Relaxed structures from a DFT study of In(acac)3 adsorbed on hydroxylated β-Ga2O3(010), with 5.8 terminal OH and 5.8 bridging OH per nm²

They can include metastable forms and reference structures, such as a clean host or a free molecule. Learned potentials proposed many of the starting structures, and made any amorphous part.

A slab (C15Ga72H69InO138), relaxed in r2SCAN+rVV10 with the first 96 atoms held:
295
Lattice="14.7104 0 0 -4.4115 14.0154 0 0 0 36" pbc="T T F"
H 5.008 3.412 5
H 8.441 8.084 5
H -2.836 12.756 5
H 7.893 0.431 5.139
H 9.498 3.09 5.079
H 11.326 5.103 5.139
H -1.779 7.761 5.079
H 0.048 9.774 5.139
H 1.654 12.433 5.079
H 12.635 1.206 5.336
H 1.358 5.877 5.336
H 4.791 10.549 5.336
O 10.323 3.502 5.364
O -0.954 8.173 5.364
O 2.478 12.845 5.364
O 8.291 1.228 5.535
O 11.724 5.899 5.535
O 0.447 10.571 5.535
O 13.489 1.048 5.75
O 2.212 5.719 5.75
O 5.645 10.391 5.75
O 5.102 3.71 5.909
O 8.535 8.382 5.909
O -2.743 13.053 5.909
H 9.914 0.889 6.333
H -1.364 5.561 6.333
H 2.069 10.233 6.333
H 1.033 0.65 6.401
H 2.525 4.18 6.381
H 4.466 5.321 6.401
H 5.958 8.852 6.381
H 7.899 9.993 6.401
H 9.391 13.524 6.381
H 6.854 3.917 6.567
H 10.287 8.589 6.567
H -0.99 13.261 6.567
Ga 7.335 1.66 7.008
Ga 10.814 2.934 6.998
Ga 10.768 6.331 7.008
Ga -0.463 7.606 6.998
Ga -0.509 11.003 7.008
Ga 2.97 12.278 6.998
O 10.57 1.066 7.053
O 0.916 1.293 7.136
O 2.615 3.455 7.065
O -0.707 5.738 7.053
O 4.349 5.965 7.136
O 6.048 8.127 7.065
O 2.726 10.41 7.053
O 7.782 10.637 7.136
O 9.481 12.798 7.065
O 5.57 1.182 7.155
Ga 13.85 2.091 7.242
O 7.525 3.516 7.152
O 12.559 3.455 7.205
O 9.003 5.854 7.155
Ga 2.572 6.763 7.242
O 1.282 8.126 7.205
O 10.958 8.188 7.152
O -2.274 10.526 7.155
Ga 6.005 11.435 7.242
O 4.715 12.798 7.205
O -0.319 12.86 7.152
Ga 4.351 2.613 7.259
Ga 7.784 7.285 7.259
Ga -3.493 11.957 7.259
Ga 8.394 4.597 8.533
Ga -2.884 9.269 8.533
Ga 0.549 13.941 8.533
Ga 9.758 0.061 8.556
Ga 1.77 0.637 8.643
O 8.154 1.129 8.585
O 3.483 1.302 8.596
O -0.02 3.383 8.602
O 9.978 3.512 8.553
Ga 1.696 4.046 8.585
Ga 13.19 4.732 8.556
Ga 5.202 5.309 8.643
O 11.587 5.801 8.585
O 6.916 5.973 8.596
O 3.413 8.055 8.602
O -1.3 8.184 8.553
Ga 5.129 8.718 8.585
Ga 1.913 9.404 8.556
Ga 8.636 9.98 8.643
O 0.309 10.472 8.585
O 10.349 10.645 8.596
O 6.846 12.727 8.602
O 2.133 12.855 8.553
Ga 8.562 13.39 8.585
O 13.198 1.173 8.746
O 1.921 5.845 8.746
O 5.354 10.517 8.746
O 4.974 3.508 8.767
O 8.407 8.18 8.767
O -2.871 12.852 8.767
O 7.619 3.638 10.047
O -0.73 5.711 10.038
O 11.045 8.313 10.043
O 2.698 10.393 10.041
O 10.543 1.044 10.058
O 5.627 1.148 10.143
Ga 7.365 1.827 10.085
Ga 10.785 2.858 10.076
O 12.53 3.527 10.139
O 9.056 5.816 10.127
Ga 10.784 6.505 10.07
Ga -0.48 7.525 10.062
O 1.256 8.198 10.136
O -2.219 10.491 10.12
Ga -0.486 11.178 10.074
Ga 2.95 12.21 10.075
O 9.384 12.829 10.149
O 4.689 12.879 10.14
O -0.222 12.988 10.054
O 0.935 1.199 10.187
Ga 13.995 2.179 10.211
Ga 4.157 2.494 10.223
O 2.501 3.472 10.157
O 4.369 5.864 10.187
Ga 2.725 6.85 10.212
Ga 7.581 7.161 10.211
O 5.935 8.146 10.151
O 7.812 10.55 10.184
Ga 6.155 11.53 10.198
Ga -3.685 11.836 10.21
Ga 11.801 9.213 11.548
Ga 9.811 0.15 11.608
O 8.158 1.141 11.601
O 9.997 3.528 11.602
Ga 8.357 4.547 11.562
Ga -1.485 4.812 11.559
O 11.583 5.803 11.577
O 6.879 5.894 11.642
O 3.423 8.135 11.637
O -1.276 8.206 11.575
Ga 1.951 9.486 11.561
O 0.306 10.485 11.585
O 10.326 10.562 11.639
O 6.873 12.808 11.631
O 2.167 12.88 11.607
Ga 0.524 13.886 11.575
Ga 1.72 0.542 11.725
O 3.456 1.218 11.664
O 13.252 1.286 11.749
O 4.873 3.394 11.747
O -0.012 3.464 11.657
Ga 1.738 4.131 11.709
Ga 5.149 5.203 11.731
O 1.983 5.947 11.743
O 8.322 8.066 11.725
Ga 5.164 8.811 11.697
Ga 8.592 9.873 11.718
O 5.433 10.622 11.718
O -2.928 12.74 11.731
Ga 8.607 13.483 11.692
O 7.529 3.532 12.991
O -0.698 5.827 13.009
O 10.996 8.185 12.994
O 2.725 10.477 13.023
O -0.293 12.884 13.021
O 10.562 1.119 13.11
Ga 7.347 1.726 13.134
Ga 10.782 2.92 13.149
Ga 10.753 6.383 13.099
Ga -0.473 7.631 13.12
O -2.219 10.381 13.136
Ga -0.511 11.081 13.114
Ga 3.008 12.264 13.13
O 5.629 1.053 13.216
O 0.909 1.202 13.247
Ga -0.688 2.296 13.227
O 12.502 3.619 13.192
O 9.039 5.723 13.16
O 4.356 5.881 13.243
Ga 2.758 6.945 13.228
Ga 7.551 7.104 13.235
O 5.971 8.202 13.247
O 1.24 8.294 13.169
O 7.82 10.542 13.248
Ga 6.236 11.616 13.191
Ga -3.696 11.75 13.211
O 9.431 12.84 13.214
O 4.711 12.956 13.162
Ga 4.125 2.413 13.269
O 2.518 3.482 13.261
Ga 8.127 4.424 14.515
Ga -1.351 4.944 14.528
Ga 11.637 9.094 14.49
Ga 2.06 9.567 14.529
O 6.899 12.875 14.538
Ga 0.369 13.749 14.546
O 3.499 1.128 14.625
O 8.241 1.091 14.629
O -0.072 3.563 14.6
O 11.601 5.755 14.64
O 6.926 5.874 14.59
O 3.382 8.207 14.566
O 8.451 8.159 14.63
O 0.322 10.459 14.637
O 10.402 10.511 14.598
O 5.284 10.63 14.587
O 2.13 12.902 14.646
Ga 9.888 0.098 14.658
O 4.951 3.5 14.668
O 9.879 3.62 14.653
O -1.35 8.249 14.651
O -2.856 12.769 14.728
Ga 1.753 0.631 14.794
O 13.22 1.272 14.797
Ga 1.685 4.065 14.806
Ga 5.185 5.354 14.822
O 1.934 5.933 14.758
Ga 5.113 8.775 14.785
Ga 8.639 10.009 14.821
Ga 8.614 13.397 14.772
H 5.662 3.124 15.232
H 9.142 7.75 15.181
H 9.964 2.928 15.342
H -1.256 7.518 15.335
H 11.5 6.405 15.371
H 0.263 11.137 15.357
H 5.353 11.173 15.394
H 2.226 12.301 15.413
H -3.506 12.539 15.43
H 7.971 1.471 15.488
H 13.923 1.451 15.474
H 2.614 6.108 15.459
H 11.622 1.476 15.704
O 10.674 1.361 15.913
O 7.27 3.481 15.86
O 10.919 8.031 15.878
O -0.889 6.033 15.972
H 0.058 6.008 16.149
O 2.461 10.43 16.098
O -0.019 12.75 16.056
O 0.819 1.112 16.279
O 4.215 5.811 16.279
O 4.892 12.827 16.293
O 9.492 12.81 16.257
O 2.161 3.496 16.449
O 5.62 8.271 16.437
O 7.886 10.357 16.415
H -0.924 12.861 16.358
H 1.251 1.909 16.645
H 3.128 9.959 16.603
H 7.755 3.316 16.68
H 3.013 3.86 16.719
H 4.612 6.608 16.669
H 10.855 8.462 16.733
H 6.477 8.655 16.666
H 8.198 11.219 16.729
H 9.836 13.581 16.734
H 8.869 5.998 16.908
O 8.192 1.309 17.344
C 4.236 12.456 17.309
H 5.593 1.656 17.431
H 5.248 10.528 17.364
H -0.216 3.617 17.598
C 7.311 0.473 17.793
O 9.546 3.586 17.785
C 10.206 4.672 17.928
C 9.366 5.914 17.881
C 3.13 13.134 17.88
In 10.224 1.557 17.994
C 4.675 11.198 18.003
C 11.584 4.767 18.124
H 9.941 6.817 18.065
O 12.161 2.455 18.239
H 12.01 5.759 18.17
C 6.024 1.077 18.254
C 12.478 3.691 18.264
H 2.434 12.532 18.448
O 6.817 13.723 18.371
C -0.776 3.967 18.47
H 3.833 10.676 18.457
H 5.304 0.326 18.571
H -0.566 5.024 18.61
H 8.566 5.825 18.619
H 5.33 11.505 18.824
H 9.007 12.455 18.874
H 7.711 11.29 18.992
H 6.221 1.786 19.062
H -0.421 3.388 19.325
C 8.155 12.158 19.488
C 7.158 13.277 19.514
O 9.597 1.444 20.027
H 8.489 11.871 20.483
C 6.65 13.718 20.745
C 10.11 0.71 20.937
H 7.012 13.214 21.63
H 8.524 0.853 22.338
C 9.607 0.991 22.323
H 9.796 2.038 22.566
H 10.065 0.351 23.073

A slab (C15Ga72H69InO138), relaxed in r2SCAN+rVV10 with the first 96 atoms held:
295
Lattice="14.7104 0 0 -4.4115 14.0154 0 0 0 36" pbc="T T F"
H 5.008 3.412 5
H 8.441 8.084 5
H -2.836 12.756 5
H 7.893 0.431 5.139
H 9.498 3.09 5.079
H 11.326 5.103 5.139
H -1.779 7.761 5.079
H 0.048 9.774 5.139
H 1.654 12.433 5.079
H 12.635 1.206 5.336
H 1.358 5.877 5.336
H 4.791 10.549 5.336
O 10.323 3.502 5.364
O -0.954 8.173 5.364
O 2.478 12.845 5.364
O 8.291 1.228 5.535
O 11.724 5.899 5.535
O 0.447 10.571 5.535
O 13.489 1.048 5.75
O 2.212 5.719 5.75
O 5.645 10.391 5.75
O 5.102 3.71 5.909
O 8.535 8.382 5.909
O -2.743 13.053 5.909
H 9.914 0.889 6.333
H -1.364 5.561 6.333
H 2.069 10.233 6.333
H 1.033 0.65 6.401
H 2.525 4.18 6.381
H 4.466 5.321 6.401
H 5.958 8.852 6.381
H 7.899 9.993 6.401
H 9.391 13.524 6.381
H 6.854 3.917 6.567
H 10.287 8.589 6.567
H -0.99 13.261 6.567
Ga 7.335 1.66 7.008
Ga 10.814 2.934 6.998
Ga 10.768 6.331 7.008
Ga -0.463 7.606 6.998
Ga -0.509 11.003 7.008
Ga 2.97 12.278 6.998
O 10.57 1.066 7.053
O 0.916 1.293 7.136
O 2.615 3.455 7.065
O -0.707 5.738 7.053
O 4.349 5.965 7.136
O 6.048 8.127 7.065
O 2.726 10.41 7.053
O 7.782 10.637 7.136
O 9.481 12.798 7.065
O 5.57 1.182 7.155
Ga 13.85 2.091 7.242
O 7.525 3.516 7.152
O 12.559 3.455 7.205
O 9.003 5.854 7.155
Ga 2.572 6.763 7.242
O 1.282 8.126 7.205
O 10.958 8.188 7.152
O -2.274 10.526 7.155
Ga 6.005 11.435 7.242
O 4.715 12.798 7.205
O -0.319 12.86 7.152
Ga 4.351 2.613 7.259
Ga 7.784 7.285 7.259
Ga -3.493 11.957 7.259
Ga 8.394 4.597 8.533
Ga -2.884 9.269 8.533
Ga 0.549 13.941 8.533
Ga 9.758 0.061 8.556
Ga 1.77 0.637 8.643
O 8.154 1.129 8.585
O 3.483 1.302 8.596
O -0.02 3.383 8.602
O 9.978 3.512 8.553
Ga 1.696 4.046 8.585
Ga 13.19 4.732 8.556
Ga 5.202 5.309 8.643
O 11.587 5.801 8.585
O 6.916 5.973 8.596
O 3.413 8.055 8.602
O -1.3 8.184 8.553
Ga 5.129 8.718 8.585
Ga 1.913 9.404 8.556
Ga 8.636 9.98 8.643
O 0.309 10.472 8.585
O 10.349 10.645 8.596
O 6.846 12.727 8.602
O 2.133 12.855 8.553
Ga 8.562 13.39 8.585
O 13.198 1.173 8.746
O 1.921 5.845 8.746
O 5.354 10.517 8.746
O 4.974 3.508 8.767
O 8.407 8.18 8.767
O -2.871 12.852 8.767
O 10.547 1.046 10.041
O 7.617 3.644 10.048
O -0.722 5.716 10.033
O 11.044 8.319 10.047
O 2.704 10.391 10.037
O -0.231 12.986 10.047
O 5.623 1.152 10.132
Ga 7.358 1.835 10.074
Ga 10.791 2.861 10.072
O 12.535 3.525 10.135
O 9.056 5.823 10.135
Ga 10.787 6.51 10.07
Ga -0.483 7.532 10.065
O 1.259 8.199 10.141
O -2.226 10.496 10.13
Ga -0.492 11.177 10.071
Ga 2.951 12.206 10.07
O 4.693 12.87 10.137
O 0.943 1.201 10.186
Ga 14.001 2.175 10.208
Ga 4.156 2.493 10.22
O 2.513 3.48 10.152
O 4.372 5.869 10.186
Ga 2.724 6.852 10.212
Ga 7.588 7.167 10.222
O 5.937 8.146 10.157
O 7.804 10.538 10.188
Ga 6.156 11.52 10.213
Ga -3.694 11.839 10.218
O 9.37 12.821 10.155
Ga 9.807 0.143 11.569
O 8.16 1.139 11.578
O 0 3.462 11.642
O 10.005 3.549 11.591
Ga 8.357 4.543 11.568
Ga -1.468 4.811 11.552
O 11.599 5.811 11.57
O -1.284 8.22 11.575
Ga 11.783 9.226 11.565
Ga 1.966 9.492 11.563
O 0.312 10.477 11.575
O 6.867 12.806 11.648
O 2.156 12.89 11.587
Ga 0.514 13.888 11.559
Ga 1.715 0.534 11.73
O 3.452 1.217 11.654
O 13.276 1.269 11.74
Ga 1.739 4.137 11.697
Ga 5.152 5.211 11.726
O 6.886 5.89 11.659
O 1.998 5.951 11.749
O 3.433 8.14 11.651
Ga 5.183 8.8 11.718
Ga 8.572 9.876 11.738
O 5.429 10.617 11.747
O 10.305 10.564 11.656
O -2.97 12.741 11.741
Ga 8.611 13.468 11.714
O 4.89 3.397 11.754
O 8.308 8.065 11.751
O 10.606 1.165 13.015
O 7.537 3.517 12.995
O -0.66 5.837 12.995
O 10.979 8.186 12.994
O 2.746 10.511 13.013
O -0.29 12.859 13.002
Ga 7.337 1.709 13.11
Ga 10.824 2.968 13.132
O 12.546 3.631 13.146
Ga 10.766 6.383 13.091
Ga -0.476 7.647 13.111
Ga -0.528 11.054 13.092
Ga 2.976 12.315 13.129
O 5.615 1.047 13.168
Ga -0.675 2.269 13.224
Ga 4.134 2.412 13.247
O 2.527 3.48 13.235
O 9.057 5.708 13.185
O 4.362 5.88 13.244
Ga 2.765 6.962 13.232
O 1.247 8.297 13.177
O -2.242 10.389 13.155
Ga 6.189 11.635 13.232
O 4.689 12.985 13.153
O 0.932 1.208 13.255
Ga 7.564 7.07 13.27
O 5.97 8.159 13.272
O 7.791 10.554 13.263
Ga 10.986 11.746 13.256
O 9.401 12.84 13.27
Ga 9.945 0.287 14.541
Ga 8.186 4.358 14.539
Ga -1.322 4.923 14.499
Ga 11.568 9.039 14.542
Ga 2.09 9.616 14.528
Ga 0.349 13.746 14.509
O 3.522 1.147 14.62
O 8.183 1.071 14.628
O -0.05 3.557 14.595
O 11.683 5.745 14.584
O 6.949 5.782 14.623
O 3.376 8.25 14.578
O -1.367 8.301 14.63
O 0.333 10.427 14.618
O 10.38 10.486 14.634
O -2.84 12.818 14.648
O 6.803 12.918 14.591
O 13.204 1.281 14.734
O 9.947 3.568 14.664
O 8.437 8.147 14.662
O 5.359 10.634 14.738
O 2.082 12.914 14.663
Ga 1.764 0.655 14.816
O 4.904 3.461 14.794
Ga 1.71 4.041 14.789
Ga 5.185 5.336 14.816
O 1.981 5.922 14.786
Ga 5.124 8.761 14.809
Ga 8.618 10.006 14.832
Ga 8.55 13.425 14.813
H -2.176 12.402 15.228
H 8.065 1.779 15.331
H 9.071 7.728 15.274
H 0.211 11.082 15.345
H 2.186 12.186 15.345
H 10.044 2.839 15.352
H 11.466 6.315 15.359
H -1.19 7.668 15.361
H 13.841 1.474 15.462
H 4.23 3.288 15.497
H 2.679 6.084 15.487
H 6.013 10.816 15.456
H 0.429 6.216 15.562
O -0.514 6.077 15.804
O 7.632 3.262 15.937
O 10.861 7.945 15.883
O -0.387 12.662 15.88
O 10.332 1.349 16.013
H 6.669 3.25 15.988
O 2.505 10.688 15.993
O 4.245 5.896 16.247
O 0.796 1.071 16.285
O 2.521 3.358 16.255
O 7.651 10.452 16.291
H 3.404 10.574 16.319
H 11.214 1.272 16.391
O 9.049 12.858 16.446
O 5.616 8.254 16.461
H 4.665 6.7 16.612
H 1.159 1.891 16.663
H 11.383 7.85 16.706
H 6.433 8.686 16.741
H 8.051 11.248 16.685
H 9.89 13.252 16.709
H -0.24 12.948 16.785
H 2.299 3.954 17.003
H 9.698 5.054 17.084
O 12.162 5.023 17.192
H 9.449 3.388 17.674
C 11.481 4.127 17.794
C 9.996 4.317 17.83
O 0.425 7.814 17.82
In -0.612 5.814 17.932
O 1.574 5.343 17.975
H -2.2 10.147 17.977
H 1.555 10.185 18.009
O -0.388 3.623 18.116
O -2.187 7.468 18.089
H 10.902 9.505 18.282
C 12.051 3.021 18.433
H 4.116 4.749 18.415
H -0.108 1.047 18.516
C 13.433 2.818 18.543
C 1.364 8.159 18.603
C -2.821 9.646 18.728
H 9.72 4.71 18.813
C 2.397 5.927 18.764
H 11.386 2.294 18.88
C 1.447 9.62 18.938
C -2.193 8.315 19.035
C 2.309 7.268 19.137
C 13.944 1.573 19.21
C 3.524 5.08 19.272
H 0.51 9.925 19.411
H 13.142 0.907 19.522
H 2.28 9.85 19.601
H -2.905 10.288 19.602
H 3.111 4.192 19.757
H 3.063 7.662 19.803
H 4.168 5.616 19.966
O -0.781 5.886 20.047
H -0.166 1.86 20.076
C -1.654 8.092 20.313
C -1.017 6.927 20.75
H -1.755 8.891 21.034
H 0.539 6.71 22.17
C -0.546 6.836 22.172
H -0.97 5.941 22.631
H -0.81 7.712 22.761

A slab (C15Ga72H69InO138), relaxed in r2SCAN+rVV10 with the first 96 atoms held:
295
Lattice="14.7104 0 0 -4.4115 14.0154 0 0 0 36" pbc="T T F"
H 5.008 3.412 5
H 8.441 8.084 5
H -2.836 12.756 5
H 7.893 0.431 5.139
H 9.498 3.09 5.079
H 11.326 5.103 5.139
H -1.779 7.761 5.079
H 0.048 9.774 5.139
H 1.654 12.433 5.079
H 12.635 1.206 5.336
H 1.358 5.877 5.336
H 4.791 10.549 5.336
O 10.323 3.502 5.364
O -0.954 8.173 5.364
O 2.478 12.845 5.364
O 8.291 1.228 5.535
O 11.724 5.899 5.535
O 0.447 10.571 5.535
O 13.489 1.048 5.75
O 2.212 5.719 5.75
O 5.645 10.391 5.75
O 5.102 3.71 5.909
O 8.535 8.382 5.909
O -2.743 13.053 5.909
H 9.914 0.889 6.333
H -1.364 5.561 6.333
H 2.069 10.233 6.333
H 1.033 0.65 6.401
H 2.525 4.18 6.381
H 4.466 5.321 6.401
H 5.958 8.852 6.381
H 7.899 9.993 6.401
H 9.391 13.524 6.381
H 6.854 3.917 6.567
H 10.287 8.589 6.567
H -0.99 13.261 6.567
Ga 7.335 1.66 7.008
Ga 10.814 2.934 6.998
Ga 10.768 6.331 7.008
Ga -0.463 7.606 6.998
Ga -0.509 11.003 7.008
Ga 2.97 12.278 6.998
O 10.57 1.066 7.053
O 0.916 1.293 7.136
O 2.615 3.455 7.065
O -0.707 5.738 7.053
O 4.349 5.965 7.136
O 6.048 8.127 7.065
O 2.726 10.41 7.053
O 7.782 10.637 7.136
O 9.481 12.798 7.065
O 5.57 1.182 7.155
Ga 13.85 2.091 7.242
O 7.525 3.516 7.152
O 12.559 3.455 7.205
O 9.003 5.854 7.155
Ga 2.572 6.763 7.242
O 1.282 8.126 7.205
O 10.958 8.188 7.152
O -2.274 10.526 7.155
Ga 6.005 11.435 7.242
O 4.715 12.798 7.205
O -0.319 12.86 7.152
Ga 4.351 2.613 7.259
Ga 7.784 7.285 7.259
Ga -3.493 11.957 7.259
Ga 8.394 4.597 8.533
Ga -2.884 9.269 8.533
Ga 0.549 13.941 8.533
Ga 9.758 0.061 8.556
Ga 1.77 0.637 8.643
O 8.154 1.129 8.585
O 3.483 1.302 8.596
O -0.02 3.383 8.602
O 9.978 3.512 8.553
Ga 1.696 4.046 8.585
Ga 13.19 4.732 8.556
Ga 5.202 5.309 8.643
O 11.587 5.801 8.585
O 6.916 5.973 8.596
O 3.413 8.055 8.602
O -1.3 8.184 8.553
Ga 5.129 8.718 8.585
Ga 1.913 9.404 8.556
Ga 8.636 9.98 8.643
O 0.309 10.472 8.585
O 10.349 10.645 8.596
O 6.846 12.727 8.602
O 2.133 12.855 8.553
Ga 8.562 13.39 8.585
O 13.198 1.173 8.746
O 1.921 5.845 8.746
O 5.354 10.517 8.746
O 4.974 3.508 8.767
O 8.407 8.18 8.767
O -2.871 12.852 8.767
O 10.549 1.049 10.038
O 7.614 3.645 10.049
O -0.725 5.718 10.035
O 11.045 8.316 10.043
O 2.704 10.391 10.04
O -0.232 12.988 10.047
O 5.62 1.151 10.133
Ga 7.352 1.837 10.067
Ga 10.793 2.864 10.072
O 12.537 3.526 10.136
O 9.054 5.822 10.133
Ga 10.786 6.508 10.069
Ga -0.483 7.533 10.071
O 1.26 8.199 10.138
O -2.225 10.495 10.129
Ga -0.493 11.179 10.067
Ga 2.948 12.206 10.072
O 4.691 12.873 10.138
O 0.941 1.199 10.187
Ga 14.001 2.177 10.21
Ga 4.152 2.495 10.22
O 2.507 3.478 10.157
O 4.375 5.869 10.188
Ga 2.725 6.85 10.212
Ga 7.585 7.165 10.221
O 5.938 8.149 10.156
O 7.804 10.542 10.186
Ga 6.155 11.522 10.211
Ga -3.694 11.837 10.217
O 9.37 12.822 10.156
Ga 9.808 0.147 11.562
O 8.159 1.14 11.569
O 0.004 3.465 11.648
O 10.001 3.546 11.592
Ga 8.357 4.548 11.565
Ga -1.467 4.815 11.56
O 11.595 5.805 11.567
O 3.433 8.139 11.65
O -1.275 8.222 11.585
Ga 11.788 9.217 11.557
Ga 1.963 9.488 11.565
O 0.316 10.485 11.569
O 6.864 12.812 11.647
O 2.157 12.891 11.592
Ga 0.51 13.888 11.561
Ga 1.711 0.533 11.732
O 3.448 1.217 11.661
O 13.275 1.276 11.745
O 4.881 3.394 11.745
Ga 1.748 4.132 11.715
Ga 5.15 5.206 11.733
O 2.001 5.947 11.747
O 6.885 5.889 11.662
O 8.31 8.066 11.744
Ga 5.179 8.804 11.713
Ga 8.577 9.877 11.73
O 5.424 10.622 11.744
O 10.311 10.562 11.652
O -2.965 12.738 11.741
Ga 8.61 13.475 11.712
O 10.593 1.167 13.018
O 7.555 3.517 13.009
O -0.675 5.843 13.003
O 10.98 8.179 12.979
O 2.748 10.51 13.021
O -0.293 12.857 13.003
Ga 7.327 1.714 13.087
Ga 10.823 2.969 13.133
Ga 10.771 6.374 13.094
Ga -0.47 7.649 13.135
Ga -0.528 11.052 13.084
Ga 2.97 12.312 13.136
O 5.615 1.036 13.17
Ga -0.674 2.288 13.228
O 12.538 3.637 13.153
O 9.053 5.707 13.177
Ga 2.76 6.958 13.231
O 1.251 8.311 13.162
O -2.239 10.381 13.16
O 7.794 10.562 13.248
Ga 6.191 11.63 13.229
O 4.684 12.986 13.162
O 0.933 1.215 13.257
Ga 4.126 2.411 13.259
O 2.538 3.497 13.27
O 4.369 5.886 13.254
Ga 7.567 7.092 13.269
O 5.97 8.172 13.267
Ga 10.987 11.748 13.252
O 9.404 12.842 13.262
Ga 9.928 0.263 14.525
Ga 8.196 4.397 14.522
Ga -1.325 4.955 14.521
Ga 11.592 9.04 14.513
Ga 2.083 9.608 14.528
Ga 0.343 13.736 14.514
O 3.531 1.15 14.639
O 8.16 1.068 14.613
O -0.055 3.573 14.588
O 11.617 5.722 14.612
O 6.964 5.821 14.638
O 3.374 8.244 14.586
O 0.317 10.414 14.608
O 10.381 10.487 14.621
O -2.839 12.825 14.645
O 6.811 12.916 14.583
O 13.21 1.281 14.737
O 5.01 3.487 14.651
O 9.93 3.548 14.676
O 1.949 5.952 14.744
O -1.367 8.248 14.665
O 8.428 8.158 14.663
O 5.364 10.635 14.738
O 2.078 12.898 14.678
Ga 1.768 0.664 14.817
Ga 1.691 4.086 14.811
Ga 5.202 5.343 14.818
Ga 5.119 8.766 14.803
Ga 8.617 10.01 14.817
Ga 8.558 13.422 14.806
H 9.159 7.78 15.206
H -2.185 12.408 15.234
H 8.045 1.735 15.333
H 5.652 3.067 15.25
H 11.454 6.382 15.339
H -1.253 7.516 15.349
H 0.2 11.074 15.331
H 10.008 2.811 15.351
H 2.17 12.164 15.357
H 13.859 1.467 15.455
H 2.61 6.13 15.457
H 6.019 10.816 15.457
O 10.825 7.919 15.799
O 7.47 3.314 15.893
O -0.397 12.652 15.879
O 10.29 1.298 16.024
O -0.912 6.051 15.963
O 2.442 10.652 16.024
O 0.821 1.106 16.294
O 4.234 5.78 16.283
O 7.654 10.473 16.273
H 11.173 1.17 16.383
H -0.045 5.929 16.36
O 5.598 8.208 16.444
H 3.304 10.504 16.422
O 9.087 12.876 16.438
O 2.167 3.531 16.458
H 11.889 3.715 16.496
H 1.229 1.905 16.677
H 2.993 3.945 16.74
H 4.616 6.594 16.661
H 10.989 8.157 16.734
H 6.44 8.591 16.723
H 8.055 11.258 16.683
H 9.883 13.347 16.717
H 7.747 3.528 16.789
H -0.182 12.884 16.785
H 11.096 10.888 16.918
H 13.507 3.185 17.082
H -1.939 10.34 17.102
H 7.195 6.1 17.23
C 12.513 3.527 17.372
C -2.793 10.774 17.634
H 12.027 2.729 17.943
H -2.521 11.762 18.002
C 12.559 4.757 18.234
O 11.529 5.502 18.18
H 6.374 4.958 18.333
C 6.973 5.866 18.275
O 11.3 8.63 18.383
H 6.378 6.704 18.644
C 11.501 9.846 18.736
H -0.21 4.25 18.916
C -1.019 4.958 19.038
O 8.993 6.817 18.975
C 8.244 5.79 19.066
In 10.999 6.936 19.688
H 7.764 3.857 19.796
C 8.499 4.649 19.842
C -0.812 6.006 19.938
C 11.344 10.346 20.027
O -1.656 6.916 20.24
H -3.162 11.397 20.168
H 1.208 5.338 20.345
H 0.946 7.096 20.41
C 0.512 6.12 20.637
C 9.561 4.468 20.741
O 10.499 5.297 20.97
O 10.623 8.394 21.196
C 10.903 9.632 21.155
H 8.803 2.523 21.334
H 10.574 2.703 21.343
C 9.625 3.203 21.547
H 0.351 6.087 21.716
H 10.937 11.428 22.369
C 10.726 10.365 22.453
H 9.624 3.458 22.609
H 9.702 10.22 22.802
H 11.382 9.918 23.202
